Relaxed point defects in BPO4 (I-4)

Each is one defect in a periodic cell, named by the atoms that it adds and removes. Nearby atoms may have rearranged, and its site needn't be the most stable one. Unless it was free, the lattice is the bulk crystal's, which may come from another functional.

One O vacancy (B13O51P13, charge +2), loosely relaxed in r2SCAN:
77
Lattice="8.7015 4.3508 0 6.5261 -6.5261 -3.3299 -2.1754 -2.1754 -9.9896" pbc="T T T"
O 8.105 -5.422 -12.517
P 8.664 -2.208 -11.677
P 4.147 -6.087 -11.299
O 5.542 -5.932 -10.876
O 3.252 -2.785 -10.825
O 7.546 -2.811 -10.839
O 11.939 -2.792 -10.782
O 5.477 -1.56 -10.798
O 9.779 -1.611 -10.797
B 2.211 -2.167 -9.998
B 6.519 -2.208 -9.996
B 6.65 -6.57 -9.924
B 10.726 -2.197 -9.914
O 2.773 -5.468 -9.238
O 7.158 -5.476 -9.159
O 5.922 -3.262 -9.179
O 1.594 -3.218 -9.187
O 7.142 -1.167 -9.164
O 2.81 -1.126 -9.177
O 5.943 1.072 -9.176
O 10.213 -3.244 -9.125
P 6.543 -4.354 -8.309
P 10.852 -4.375 -8.295
P 2.194 -4.324 -8.334
P 6.563 -0.067 -8.292
P 2.212 0.003 -8.344
O 5.424 -4.963 -7.467
O 3.344 -3.75 -7.528
O 7.658 -3.749 -7.468
O 11.976 -3.736 -7.489
O 1.094 -0.607 -7.48
O 5.424 -0.607 -7.454
O 9.797 -0.606 -7.494
O 3.33 0.617 -7.512
O 7.683 0.588 -7.503
O 9.744 -4.982 -7.446
B 4.381 -4.323 -6.667
B 4.347 0.009 -6.66
B 8.733 -0.012 -6.661
B 8.69 -4.362 -6.64
O 4.963 -3.263 -5.85
O -0.569 -1.053 -5.85
O 8.12 -1.071 -5.868
O 3.724 -1.037 -5.856
O 8.075 -5.426 -5.817
O 9.291 -3.335 -5.8
O 12.465 -0.999 -5.817
O 9.317 1.041 -5.84
O 4.936 1.065 -5.839
P 8.7 -2.183 -4.999
P 13.013 -2.177 -5.045
P 4.335 -2.15 -5.012
P 8.707 2.154 -4.994
O 5.53 -6.036 -4.188
O 11.925 -2.774 -4.175
O 7.541 -2.746 -4.153
O 5.453 -1.518 -4.167
O 7.555 1.573 -4.183
O 3.236 -2.764 -4.149
O 1.114 -1.585 -4.141
O 9.81 -1.581 -4.146
B 6.541 -2.043 -3.402
B 6.512 2.184 -3.362
B 2.169 -2.189 -3.334
B 10.865 -2.183 -3.343
O 7.118 3.247 -2.558
O 5.857 -3.149 -2.48
O 2.757 -1.143 -2.478
O 7.141 -1.074 -2.534
O 11.478 -1.138 -2.52
O 10.268 1.109 -2.516
O 5.92 1.154 -2.506
P 2.223 0.017 -1.665
P 6.532 0.042 -1.671
O 3.342 0.62 -0.839
O 1.16 -0.558 -0.671
B 8.577 3.952 -0.262

One O vacancy (B13O51P13, charge +1, atomic moments summing to 0.6 μB), loosely relaxed in r2SCAN:
77
Lattice="8.7015 4.3508 0 6.5261 -6.5261 -3.3299 -2.1754 -2.1754 -9.9896" pbc="T T T"
O 8.129 -5.436 -12.477
P 8.684 -2.189 -11.65
P 4.19 -5.86 -11.195
O 5.667 -6.226 -11.13
O 3.255 -2.797 -10.823
O 7.555 -2.798 -10.819
O 5.481 -1.564 -10.842
O 9.783 -1.59 -10.773
O 11.957 -2.655 -10.742
B 6.6 -6.599 -10.052
B 2.233 -2.168 -9.986
B 6.516 -2.184 -10.008
B 10.807 -2.205 -9.929
O 7.055 -5.444 -9.269
O 10.237 -3.296 -9.183
O 1.595 -3.211 -9.177
O 5.894 -3.208 -9.175
O 2.857 -1.128 -9.18
O 7.138 -1.12 -9.189
O 5.927 1.102 -9.171
O 2.699 -5.507 -9.075
P 6.494 -4.358 -8.361
P 10.855 -4.392 -8.315
P 2.147 -4.323 -8.289
P 2.253 -0.016 -8.32
P 6.557 -0.037 -8.296
O 9.727 -4.992 -7.476
O 5.371 -4.95 -7.507
O 7.624 -3.788 -7.51
O 11.962 -3.757 -7.479
O 3.283 -3.727 -7.466
O 5.437 -0.622 -7.463
O 9.725 -0.563 -7.454
O 3.379 0.619 -7.509
O 7.646 0.629 -7.476
O 1.209 -0.663 -7.411
B 4.343 -4.331 -6.666
B 8.684 -4.348 -6.68
B 4.373 -0.01 -6.65
B 8.699 0.034 -6.625
O 9.291 -3.271 -5.901
O 3.741 -1.061 -5.862
O -0.574 -1.041 -5.851
O 8.096 -5.385 -5.798
O 4.941 -3.304 -5.825
O 8.098 -1.015 -5.818
O 12.442 -1.039 -5.832
O 4.967 1.019 -5.807
O 9.315 1.076 -5.82
P 4.339 -2.167 -4.998
P 8.703 -2.169 -5.021
P 13.003 -2.193 -5.036
P 8.703 2.194 -4.985
O 5.519 -6.022 -4.206
O 7.569 -2.778 -4.209
O 5.475 -1.548 -4.183
O 7.56 1.586 -4.177
O 11.929 -2.783 -4.144
O 3.225 -2.742 -4.126
O 1.105 -1.557 -4.114
O 9.819 -1.606 -4.146
B 6.533 -2.166 -3.398
B 6.499 2.157 -3.361
B 2.159 -2.169 -3.308
B 10.864 -2.191 -3.314
O 5.948 -3.268 -2.619
O 7.138 -1.143 -2.525
O 11.467 -1.128 -2.507
O 5.917 1.098 -2.54
O 10.268 1.122 -2.495
O 7.096 3.213 -2.532
O 2.738 -1.12 -2.444
P 6.538 -0.006 -1.694
P 2.231 0.058 -1.637
O 3.37 0.643 -0.827
O 1.167 -0.475 -0.622
B 8.572 4.013 -0.232

One B vacancy (B12O52P13, charge -3), loosely relaxed in r2SCAN:
77
Lattice="8.7015 4.3508 0 6.5261 -6.5261 -3.3299 -2.1754 -2.1754 -9.9896" pbc="T T T"
O 8.15 -5.389 -12.488
O 5.274 -7.51 -12.397
P 8.743 -2.15 -11.654
P 4.503 -6.543 -11.646
O 3.271 -2.77 -10.805
O 12.026 -2.768 -10.795
O 7.631 -2.73 -10.782
O 5.508 -1.584 -10.819
O 9.896 -1.579 -10.84
O 5.455 -5.784 -10.625
B 2.139 -2.177 -10.049
B 10.965 -2.199 -10.035
B 6.559 -2.135 -9.957
B 6.518 -6.459 -9.946
O 1.544 -3.254 -9.251
O 2.771 -5.486 -9.154
O 10.317 -3.258 -9.221
O 5.962 -3.24 -9.18
O 2.721 -1.147 -9.168
O 7.193 -5.47 -9.084
O 7.095 -1.13 -9.103
O 5.613 0.998 -9.06
P 2.129 -4.346 -8.372
P 10.88 -4.364 -8.329
P 6.527 -4.342 -8.293
P 2.177 -0.007 -8.314
P 6.389 0.027 -8.319
O 3.25 -3.701 -7.553
O 5.353 -4.951 -7.541
O 9.735 -4.921 -7.494
O 11.989 -3.749 -7.482
O 9.7 -0.574 -7.528
O 1.04 -0.545 -7.453
O 3.318 0.523 -7.455
O 7.562 0.598 -7.457
O 7.613 -3.742 -7.401
O 5.438 -0.745 -7.309
B 4.261 -4.383 -6.723
B 8.616 0.009 -6.704
B 8.682 -4.398 -6.607
B 4.369 -0.09 -6.617
O 12.302 -1.096 -6.032
O 8.109 -5.463 -5.854
O 4.898 -3.331 -5.909
O 8.099 -1.082 -5.851
O 9.245 1.045 -5.855
O 9.303 -3.323 -5.802
O 13.64 -3.218 -5.847
O 3.703 -1.088 -5.768
O -0.591 -1.026 -5.806
O 4.941 1.002 -5.791
P 4.339 -2.251 -5.002
P 8.699 -2.185 -4.984
P 13.068 -2.033 -5.002
P 8.698 2.182 -4.992
O 5.337 -5.598 -4.271
O 3.221 -2.886 -4.181
O 11.902 -2.72 -4.214
O 5.466 -1.663 -4.163
O 1.158 -1.61 -4.189
O 7.586 -2.781 -4.136
O 9.8 -1.563 -4.129
O 7.583 1.612 -4.116
B 2.238 -2.17 -3.355
B 10.915 -2.164 -3.352
B 6.528 -2.212 -3.302
B 6.536 2.256 -3.284
O 2.906 -1.087 -2.698
O 7.125 -1.066 -2.567
O 11.478 -1.108 -2.51
O 10.322 1.15 -2.498
O 5.941 1.173 -2.47
O 5.987 -3.186 -2.418
P 2.156 -0.121 -1.682
P 6.548 0.025 -1.668
O 1.184 -0.89 -0.935
O 3.34 0.569 -0.922

One P vacancy (B13O52P12, charge -5), loosely relaxed in r2SCAN:
77
Lattice="8.7015 4.3508 0 6.5261 -6.5261 -3.3299 -2.1754 -2.1754 -9.9896" pbc="T T T"
O 8.082 -5.439 -12.576
P 8.788 -2.176 -11.647
O 7.639 -2.764 -10.801
O 5.532 -1.619 -10.764
O 9.881 -1.621 -10.791
O 3.319 -2.797 -10.74
O 5.62 -5.534 -10.591
O 11.837 -3.187 -10.579
B 6.426 -6.314 -9.998
B 11.019 -2.385 -10.036
B 2.178 -2.208 -10.031
B 6.606 -2.2 -9.955
O -0.922 -1.633 -9.998
O 1.593 -3.286 -9.204
O 2.761 -1.146 -9.163
O 6.01 1.125 -9.214
O 2.81 -5.548 -9.103
O 6.06 -3.219 -9.08
O 7.18 -1.109 -9.128
O 7.32 -5.524 -8.906
O 10.052 -3.201 -8.928
P 2.224 -4.399 -8.356
P 10.75 -4.354 -8.262
P 2.125 -0.014 -8.347
P 6.568 0.046 -8.322
P 6.619 -4.37 -8.232
O 3.289 0.651 -7.589
O 3.322 -3.714 -7.516
O 1.057 -0.568 -7.459
O 5.422 -0.511 -7.487
O 7.689 0.621 -7.462
O 5.426 -4.91 -7.423
O 11.932 -3.815 -7.445
O 9.805 -0.555 -7.43
O 9.735 -5.031 -7.322
O 7.659 -3.709 -7.31
B 4.365 -4.273 -6.657
B 4.281 0.055 -6.706
B 8.742 0.03 -6.627
B 8.689 -4.405 -6.513
O 3.659 -1.053 -6.008
O 4.931 -3.216 -5.853
O 13.573 -3.222 -5.915
O 8.138 -1.05 -5.853
O -0.615 -1.011 -5.8
O 12.431 -0.964 -5.816
O 4.795 1.054 -5.803
O 9.295 1.084 -5.784
O 8.037 -5.401 -5.741
O 9.34 -3.308 -5.741
P 8.662 -2.181 -4.953
P 13.029 -2.123 -5.014
P 4.359 -2.043 -5.031
P 8.677 2.246 -4.969
O 5.51 -1.29 -4.412
O 5.457 -5.96 -4.159
O 7.519 -2.758 -4.186
O 11.883 -2.743 -4.211
O 3.221 -2.6 -4.188
O 1.081 -1.552 -4.083
O 9.786 -1.536 -4.117
O 7.557 1.585 -4.128
B 6.337 -2.239 -3.314
B 10.847 -2.171 -3.335
B 2.201 -2.074 -3.258
B 6.486 2.169 -3.322
O 5.533 -3.065 -2.783
O 7.12 -1.085 -2.562
O 11.478 -1.169 -2.505
O 10.363 1.08 -2.548
O 2.75 -1.073 -2.419
O 5.971 1.158 -2.399
P 6.577 -0.039 -1.641
P 1.973 -0.01 -1.432
O 0.698 -1.032 -1.335
O 3.392 0.529 -0.898
B 8.789 4.132 -0.284

One P vacancy (B13O52P12, charge -4, atomic moments summing to 0.9 μB), loosely relaxed in r2SCAN:
77
Lattice="8.7015 4.3508 0 6.5261 -6.5261 -3.3299 -2.1754 -2.1754 -9.9896" pbc="T T T"
O 8.045 -5.404 -12.529
P 8.842 -2.171 -11.627
O 7.699 -2.74 -10.753
O 5.567 -1.587 -10.809
O 9.988 -1.629 -10.824
O 3.335 -2.768 -10.68
O 5.277 -5.863 -10.576
O 12.145 -2.934 -10.514
B 6.282 -6.486 -9.962
B 2.17 -2.166 -10.016
B 6.614 -2.16 -9.973
B 11.132 -2.245 -9.976
O 1.563 -3.239 -9.181
O 6.042 1.181 -9.197
O 2.824 -5.458 -9.082
O 7.121 -5.503 -9.077
O 6 -3.2 -9.144
O 10.247 -3.196 -9.078
O 2.722 -1.112 -9.127
O 7.176 -1.088 -9.127
P 10.832 -4.364 -8.314
P 2.187 -4.334 -8.318
P 6.54 -4.35 -8.288
P 2.062 0 -8.31
P 6.553 0.062 -8.324
O 5.37 -0.52 -7.553
O 9.732 -4.989 -7.453
O 5.373 -4.882 -7.451
O 11.977 -3.843 -7.453
O 0.943 -0.569 -7.482
O 9.762 -0.559 -7.451
O 3.211 0.64 -7.505
O 3.268 -3.676 -7.447
O 7.651 -3.745 -7.425
O 7.649 0.618 -7.417
B 4.278 0.028 -6.71
B 8.689 -4.402 -6.588
B 4.332 -4.268 -6.626
B 8.71 0.007 -6.611
O 3.691 -1.054 -5.964
O 13.573 -3.248 -5.885
O 4.874 1.057 -5.869
O 8.065 -5.408 -5.818
O 9.324 -3.307 -5.815
O 4.94 -3.237 -5.826
O 8.116 -1.073 -5.85
O 12.417 -0.989 -5.814
O 9.304 1.036 -5.756
O -0.628 -1.097 -5.749
P 8.667 -2.204 -4.965
P 4.386 -2.059 -4.997
P 13.023 -2.139 -4.998
P 8.704 2.176 -4.913
O 5.551 -1.306 -4.391
O 5.457 -5.953 -4.165
O 7.548 -2.787 -4.171
O 11.888 -2.766 -4.18
O 3.24 -2.608 -4.163
O 1.105 -1.57 -4.069
O 9.802 -1.56 -4.142
O 7.592 1.534 -4.062
B 6.333 -2.251 -3.322
B 10.845 -2.174 -3.325
B 6.506 2.138 -3.287
B 2.236 -2.075 -3.232
O 5.524 -3.092 -2.815
O 11.493 -1.172 -2.497
O 7.12 -1.13 -2.501
O 10.401 1.09 -2.506
O 2.776 -1.06 -2.414
O 5.951 1.127 -2.401
P 6.58 -0.044 -1.622
P 1.989 0.021 -1.452
O 0.722 -1.01 -1.334
O 3.405 0.563 -0.91
B 0.109 -0.181 -0.301
O 1.261 0.613 -0.053

One interstitial O atom (B13O53P13, charge -2), loosely relaxed in r2SCAN:
79
Lattice="8.7015 4.3508 0 6.5261 -6.5261 -3.3299 -2.1754 -2.1754 -9.9896" pbc="T T T"
O 4.97 -7.664 -12.448
O 8.139 -5.35 -12.434
P 8.727 -2.117 -11.687
P 4.366 -6.521 -11.643
O 7.573 -2.725 -10.9
O 5.5 -5.905 -10.824
O 11.939 -2.741 -10.798
O 5.402 -1.576 -10.831
O 9.835 -1.554 -10.808
B 6.518 -2.164 -10.054
B 6.537 -6.522 -9.997
B -2.124 -2.19 -9.964
B 10.878 -2.136 -9.932
B 2.704 -2.491 -9.615
O 6.006 -3.247 -9.282
O 10.264 -3.27 -9.214
O 1.46 -3.137 -9.157
O 2.846 -1.061 -9.183
O 7.102 -1.115 -9.213
O 5.932 1.115 -9.155
O 2.762 -5.534 -9.08
O 7.075 -5.505 -9.104
O 3.601 -3.344 -8.96
P 10.87 -4.353 -8.331
P 6.456 -4.328 -8.339
P 2.32 -4.211 -8.331
P 2.213 -0.002 -8.329
P 6.529 -0.015 -8.326
O 9.705 -0.574 -7.634
O 9.725 -4.955 -7.522
O 5.274 -4.835 -7.524
O 7.597 -3.707 -7.524
O 12.009 -3.724 -7.513
O 1.089 -0.579 -7.47
O 5.401 -0.622 -7.487
O 7.615 0.586 -7.46
O 3.312 0.613 -7.437
O 2.974 -3.901 -6.919
B 8.775 -0.025 -6.756
B 8.611 -4.38 -6.714
B 4.366 -0.007 -6.651
B 4.25 -4.36 -6.529
O 7.922 -5.443 -6.027
O 9.26 -3.348 -5.89
O -0.596 -1.079 -5.901
O 8.163 -1.066 -5.863
O 9.324 1.046 -5.881
O 12.535 -1.178 -5.755
O 3.78 -1.076 -5.836
O 4.975 1.033 -5.815
O 4.962 -3.348 -5.725
P 8.74 2.167 -5.053
P 4.374 -2.172 -4.955
P 8.737 -2.206 -5.039
P 13.121 -2.267 -4.923
O 7.617 -2.768 -4.158
O 1.138 -1.553 -4.203
O 5.519 -1.554 -4.156
O 9.897 -1.649 -4.213
O 7.608 1.594 -4.209
O 5.503 -5.953 -4.089
O 12.007 -2.86 -4.056
O 3.259 -2.712 -4.076
B 6.558 2.18 -3.387
B 6.57 -2.171 -3.341
B 10.92 -2.193 -3.323
B 2.188 -2.066 -3.301
O 5.955 1.116 -2.653
O 11.494 -1.055 -2.57
O 5.961 -3.234 -2.531
O 7.152 -1.12 -2.521
O 2.752 -1.011 -2.514
O 10.292 1.205 -2.5
O 7.18 3.156 -2.473
P 6.475 0.016 -1.737
P 2.137 0.149 -1.673
O 5.216 -0.454 -1.066
O 3.072 0.962 -0.91
O 1.036 -0.58 -0.845

One interstitial O atom (B13O53P13, charge -1, atomic moments summing to 0.9 μB), loosely relaxed in r2SCAN:
79
Lattice="8.7015 4.3508 0 6.5261 -6.5261 -3.3299 -2.1754 -2.1754 -9.9896" pbc="T T T"
O 4.962 -7.655 -12.478
O 8.134 -5.36 -12.453
P 4.359 -6.529 -11.653
P 8.724 -2.127 -11.699
O 3.107 -2.686 -10.96
O 7.58 -2.734 -10.897
O 5.482 -5.919 -10.813
O 11.934 -2.763 -10.807
O 5.428 -1.568 -10.815
O 9.836 -1.565 -10.82
B 6.523 -6.537 -9.992
B -2.135 -2.183 -9.993
B 6.545 -2.162 -10.045
B 10.869 -2.175 -9.971
B 2.664 -2.424 -9.584
O 6.019 -3.248 -9.272
O 10.264 -3.268 -9.21
O 7.124 -1.115 -9.206
O 5.939 1.121 -9.17
O 2.75 -5.521 -9.12
O 7.084 -5.516 -9.113
O 1.473 -3.152 -9.123
O 2.854 -1.063 -9.139
O 3.648 -3.33 -8.953
P 10.871 -4.358 -8.33
P 2.222 -4.298 -8.335
P 6.497 -4.335 -8.344
P 2.2 0.021 -8.308
P 6.533 -0.006 -8.338
O 9.719 -0.619 -7.562
O 9.736 -4.957 -7.511
O 5.307 -4.845 -7.526
O 7.624 -3.714 -7.525
O 12.001 -3.731 -7.505
O 1.077 -0.582 -7.473
O 5.398 -0.606 -7.503
O 7.634 0.583 -7.473
O 3.303 0.633 -7.431
O 3.06 -3.791 -7.075
B 8.634 -4.381 -6.699
B 4.37 0.005 -6.655
B 8.732 -0.033 -6.709
B 4.323 -4.349 -6.556
O 7.947 -5.438 -6.008
O 9.264 -3.345 -5.867
O -0.604 -1.093 -5.892
O 8.125 -1.079 -5.858
O 9.313 1.026 -5.858
O 4.977 -3.319 -5.759
O 3.782 -1.066 -5.846
O 12.497 -1.111 -5.787
O 4.98 1.038 -5.82
P 4.375 -2.158 -4.962
P 8.718 -2.209 -5.022
P 13.09 -2.226 -4.955
P 8.725 2.159 -5.033
O 1.133 -1.559 -4.201
O 9.864 -1.624 -4.197
O 7.596 1.583 -4.183
O 5.482 -5.936 -4.118
O 7.6 -2.773 -4.143
O 11.97 -2.827 -4.107
O 3.253 -2.723 -4.108
O 5.51 -1.549 -4.146
B 6.542 2.184 -3.372
B 6.554 -2.173 -3.329
B 10.903 -2.18 -3.336
B 2.188 -2.08 -3.313
O 11.492 -1.068 -2.573
O 5.942 1.122 -2.595
O 5.943 -3.228 -2.515
O 7.144 -1.122 -2.501
O 2.759 -1.032 -2.522
O 10.293 1.191 -2.512
O 7.152 3.198 -2.502
P 6.505 0.021 -1.713
P 2.152 0.128 -1.677
O 1.031 -0.581 -0.86
O 3.123 0.888 -0.901

One interstitial B atom (B14O52P13, charge +3), loosely relaxed in r2SCAN:
79
Lattice="8.7015 4.3508 0 6.5261 -6.5261 -3.3299 -2.1754 -2.1754 -9.9896" pbc="T T T"
O 4.994 -7.623 -12.569
O 7.999 -5.391 -12.404
P 4.379 -6.534 -11.685
P 8.795 -2.193 -11.749
O 11.969 -2.838 -10.87
O 9.921 -1.602 -10.935
O 5.71 -1.403 -10.944
O 5.458 -5.937 -10.779
O 7.68 -2.711 -10.787
O 3.804 -2.84 -10.452
B 6.844 -1.761 -10.246
B 10.908 -2.251 -10.084
B 6.444 -6.547 -9.902
B 1.617 -2.005 -9.817
O 1.341 -3.318 -9.454
O 2.743 -5.483 -9.281
B 4.296 -3.23 -9.219
O 10.3 -3.24 -9.221
O 7.246 -1.051 -9.156
O 7.034 -5.457 -9.093
O 2.473 -1.189 -9.11
O 5.965 1.143 -9.129
O 5.657 -3.338 -9.018
P 2.112 -4.322 -8.554
P 10.84 -4.377 -8.353
P 6.595 0.067 -8.274
P 6.487 -4.404 -8.186
O 3.431 -3.525 -8.171
P 2.08 0.031 -8.226
O 9.653 -4.955 -7.581
O 3.338 0.537 -7.556
O 7.592 -3.649 -7.501
O 5.483 -0.611 -7.482
O 7.742 0.658 -7.475
O 11.905 -3.833 -7.404
O 9.959 -0.398 -7.411
O 1.03 -0.587 -7.317
O 5.471 -5.069 -7.232
B 8.685 -4.32 -6.713
B 4.385 -0.013 -6.682
B 8.768 0.073 -6.609
B 4.682 -4.536 -6.229
O 8.003 -5.382 -5.946
O 9.307 -3.325 -5.876
O 3.779 -1.074 -5.887
O 8.181 -1.06 -5.93
O 4.945 1.039 -5.859
O 4.957 -3.274 -5.81
O -0.698 -1.047 -5.752
O 12.437 -1.032 -5.696
O 9.286 1.087 -5.737
P 8.702 -2.19 -5.048
P 4.341 -2.124 -4.952
P 12.967 -2.273 -4.892
P 8.63 2.188 -4.911
O 7.532 -2.773 -4.253
O 3.199 -2.74 -4.172
O 11.824 -2.896 -4.119
O 9.783 -1.617 -4.141
O 14.08 -1.617 -4.075
O 1.049 -1.54 -4.079
O 5.464 -1.539 -4.111
O 7.515 1.546 -4.079
B 6.557 -2.179 -3.363
B 2.142 -2.154 -3.346
B 10.794 -2.235 -3.31
B 15.207 -2.162 -3.328
B 6.445 2.129 -3.282
O 11.48 -1.189 -2.555
O 5.971 -3.198 -2.504
O 2.748 -1.096 -2.526
O 7.251 -1.126 -2.547
O 10.296 1.101 -2.539
O 7.038 3.189 -2.462
O 5.904 1.025 -2.378
P 2.044 0.019 -1.773
P 6.762 0 -1.679
O 0.958 -0.595 -0.907
O 3.143 0.699 -0.891

One interstitial B atom (B14O52P13, charge +2, atomic moments summing to 0.6 μB), loosely relaxed in r2SCAN:
79
Lattice="8.7015 4.3508 0 6.5261 -6.5261 -3.3299 -2.1754 -2.1754 -9.9896" pbc="T T T"
O 4.983 -7.659 -12.547
O 8.009 -5.365 -12.39
P 4.378 -6.548 -11.678
P 8.774 -2.198 -11.709
O 5.728 -1.468 -10.97
O 11.962 -2.831 -10.853
O 9.905 -1.594 -10.907
O 5.477 -5.957 -10.799
O 7.692 -2.773 -10.754
O 3.763 -2.842 -10.458
B 6.756 -1.929 -10.153
B 10.918 -2.21 -10.055
B 6.504 2.157 -9.978
B 6.463 -6.553 -9.913
B 1.645 -2.018 -9.857
O 1.362 -3.309 -9.447
O 2.786 -5.45 -9.29
O 10.306 -3.195 -9.177
O 2.446 -1.144 -9.17
O 7.056 -5.482 -9.096
O 5.724 -3.326 -9.111
B 4.32 -2.768 -9.061
O 7.205 -1.128 -9.122
O 5.967 1.095 -9.133
P 2.194 -4.275 -8.543
P 6.478 -4.38 -8.253
P 10.831 -4.352 -8.329
P 6.61 0.026 -8.269
P 2.093 0.035 -8.241
O 3.436 -3.465 -8.098
O 9.644 -4.949 -7.575
O 3.362 0.524 -7.575
O 7.585 -3.666 -7.507
O 7.794 0.639 -7.534
O 11.897 -3.823 -7.375
O 5.541 -0.579 -7.378
O 10.005 -0.401 -7.425
O 5.446 -5.036 -7.301
O 1.052 -0.592 -7.326
B 8.654 -4.332 -6.717
B 4.396 -0.004 -6.665
B 8.813 0.06 -6.655
B 4.659 -4.512 -6.299
O 7.984 -5.409 -5.956
O 8.209 -1.067 -5.961
O 9.285 -3.346 -5.864
O 3.765 -1.055 -5.867
O 4.947 -3.269 -5.819
O -0.689 -1.06 -5.772
O 4.924 1.072 -5.847
O 9.289 1.08 -5.752
O 12.457 -1.034 -5.721
P 8.696 -2.19 -5.055
P 4.319 -2.133 -4.958
P 12.979 -2.267 -4.904
P 8.62 2.169 -4.926
O 7.517 -2.754 -4.265
O 3.171 -2.762 -4.189
O 11.826 -2.872 -4.128
O 1.027 -1.568 -4.073
O 5.431 -1.558 -4.1
O 9.78 -1.617 -4.147
O 14.086 -1.632 -4.067
O 7.495 1.538 -4.104
B 6.542 -2.176 -3.355
B 2.121 -2.186 -3.344
B 10.8 -2.215 -3.308
B 6.442 2.111 -3.269
O 11.479 -1.169 -2.552
O 7.209 -1.13 -2.559
O 5.973 -3.229 -2.518
O 2.732 -1.122 -2.541
O 10.279 1.082 -2.521
O 7.049 3.184 -2.462
O 5.907 1.031 -2.38
P 2.036 -0.004 -1.783
P 6.716 -0.025 -1.643
O 0.961 -0.614 -0.901
O 3.15 0.673 -0.934

One interstitial P atom (B13O52P14, charge +5), loosely relaxed in r2SCAN:
79
Lattice="8.7015 4.3508 0 6.5261 -6.5261 -3.3299 -2.1754 -2.1754 -9.9896" pbc="T T T"
O 4.984 -7.579 -12.534
O 8.075 -5.273 -12.366
P 4.405 -6.455 -11.61
P 8.752 -2.038 -11.591
O 3.179 -2.845 -10.952
O 5.586 -5.928 -10.818
O 12.001 -2.765 -10.81
O 9.917 -1.498 -10.813
O 4.997 -1.177 -10.763
O 7.662 -2.75 -10.726
B 1.998 -2.579 -10.294
B 6.546 -6.592 -9.96
B 10.948 -2.181 -9.984
P 4.355 -0.005 -9.981
B 6.909 -2.454 -9.635
O 10.29 -3.243 -9.251
O 5.973 -3.352 -9.185
O 1.632 -3.238 -9.181
O 3.166 -0.628 -9.209
O 5.523 0.619 -9.181
O 7.133 -5.605 -9.057
O 2.829 -5.493 -9.138
O 7.126 -1.262 -8.987
P 2.175 -4.415 -8.299
P 10.903 -4.298 -8.331
P 6.512 -4.482 -8.238
P 6.445 -0.231 -8.093
P 2.227 0.222 -8.128
O 12.055 -3.611 -7.582
O 9.651 -0.621 -7.592
O 9.788 -4.871 -7.465
O 7.628 -3.751 -7.489
O 1.175 -0.629 -7.503
O 7.515 0.625 -7.498
O 5.351 -4.983 -7.402
O 3.22 -3.785 -7.392
O 5.345 -0.775 -7.226
O 3.323 0.737 -7.241
B 8.731 -4.281 -6.688
B 8.692 -0.002 -6.695
B 4.286 -4.346 -6.602
B 4.329 -0.024 -6.387
O -0.595 -1.144 -5.94
O 8.067 -1.029 -5.863
O 9.335 1.013 -5.926
O 8.113 -5.33 -5.847
O 4.879 -3.335 -5.764
O 9.308 -3.241 -5.844
O 12.385 -1.172 -5.779
O 3.65 -1.049 -5.656
O 5.018 1.014 -5.691
P 13.255 -2.218 -5.164
P 8.709 2.109 -5.071
P 8.654 -2.15 -5.025
P 4.292 -2.22 -4.892
O 7.547 1.494 -4.28
O 5.535 -5.85 -4.232
O 1.086 -1.639 -4.184
O 12.42 -3.177 -4.098
O 3.187 -2.868 -4.061
O 7.581 -2.747 -4.128
O 5.444 -1.595 -4.09
O 9.795 -1.539 -4.144
B 6.745 -6.094 -3.624
B 6.549 2.205 -3.549
B 2.121 -2.195 -3.349
B 6.534 -2.153 -3.33
B 10.483 -1.905 -3.041
O 5.783 1.185 -2.71
O 7.306 3.216 -2.698
O 2.759 -1.102 -2.586
O 7.187 -0.972 -2.533
O 11.405 -1.032 -2.504
O 5.992 -3.136 -2.422
O 10.211 1.207 -2.39
P 6.338 0.067 -1.872
P 2.184 0.028 -1.784
O 1.05 -0.508 -0.868
O 3.328 0.533 -0.866

One interstitial P atom (B13O52P14, charge +4, atomic moments summing to 0.8 μB), loosely relaxed in r2SCAN:
79
Lattice="8.7015 4.3508 0 6.5261 -6.5261 -3.3299 -2.1754 -2.1754 -9.9896" pbc="T T T"
O 4.991 -7.63 -12.49
O 8.005 -5.22 -12.315
P 4.374 -6.488 -11.612
P 8.7 -2.055 -11.549
P 8.709 -6.253 -11.426
O 3.338 -2.89 -10.862
O 5.535 -5.931 -10.808
O 11.97 -2.791 -10.809
O 5.503 -1.675 -10.791
O 9.883 -1.543 -10.764
O 7.636 -2.776 -10.717
B 2.109 -2.603 -10.336
B 10.933 -2.202 -9.955
P 4.278 0.165 -10.045
B 6.519 -6.572 -9.949
B 6.542 -2.325 -9.905
O 5.889 -3.379 -9.205
O 1.641 -3.252 -9.247
O 10.343 -3.25 -9.158
O 3.117 -0.499 -9.217
O 5.475 0.714 -9.174
O 7.127 -5.581 -9.083
O 2.833 -5.503 -9.135
O 7.019 -1.277 -9.011
P 2.172 -4.403 -8.326
P 6.513 -4.433 -8.281
P 10.929 -4.332 -8.261
P 6.392 -0.224 -8.144
O 9.645 -0.581 -7.607
O 9.78 -4.921 -7.452
O 7.637 -3.754 -7.503
O 1.138 -0.618 -7.503
O 7.478 0.613 -7.525
O 5.374 -4.968 -7.411
O 3.229 -3.759 -7.445
O 12.044 -3.712 -7.411
O 5.281 -0.729 -7.256
O 3.274 0.784 -7.197
B 4.307 -4.312 -6.655
B 8.726 -4.29 -6.703
B 8.645 0.009 -6.727
B 4.309 0.001 -6.394
O 9.329 -3.232 -5.888
O -0.617 -1.121 -5.902
O 8.048 -1.036 -5.892
O 9.273 1.027 -5.937
O 8.14 -5.327 -5.825
O 4.874 -3.283 -5.827
O 12.403 -1.092 -5.804
O 3.624 -1.023 -5.653
O 5.032 1.01 -5.674
P 8.628 -2.169 -5.066
P 13.256 -2.117 -5.135
P 8.696 2.121 -5.05
P 4.27 -2.209 -4.922
O 5.608 -5.765 -4.268
O 7.532 -2.827 -4.239
O 1.101 -1.641 -4.192
O 7.575 1.515 -4.201
O 3.176 -2.885 -4.092
O 5.422 -1.615 -4.108
O 9.736 -1.554 -4.144
O 12.338 -2.87 -4.009
B 6.785 -6.086 -3.629
B 6.514 -2.223 -3.392
B 6.596 2.167 -3.393
B 2.128 -2.213 -3.347
B 10.445 -1.886 -3.038
O 2.78 -1.112 -2.611
O 7.214 -1.146 -2.619
O 7.303 3.245 -2.58
O 5.961 -3.226 -2.496
O 11.366 -1.003 -2.518
O 6 1.138 -2.467
O 10.22 1.224 -2.37
P 6.603 -0.075 -1.766
P 2.242 0.025 -1.795
O 1.117 -0.49 -0.851
O 3.45 0.504 -0.946
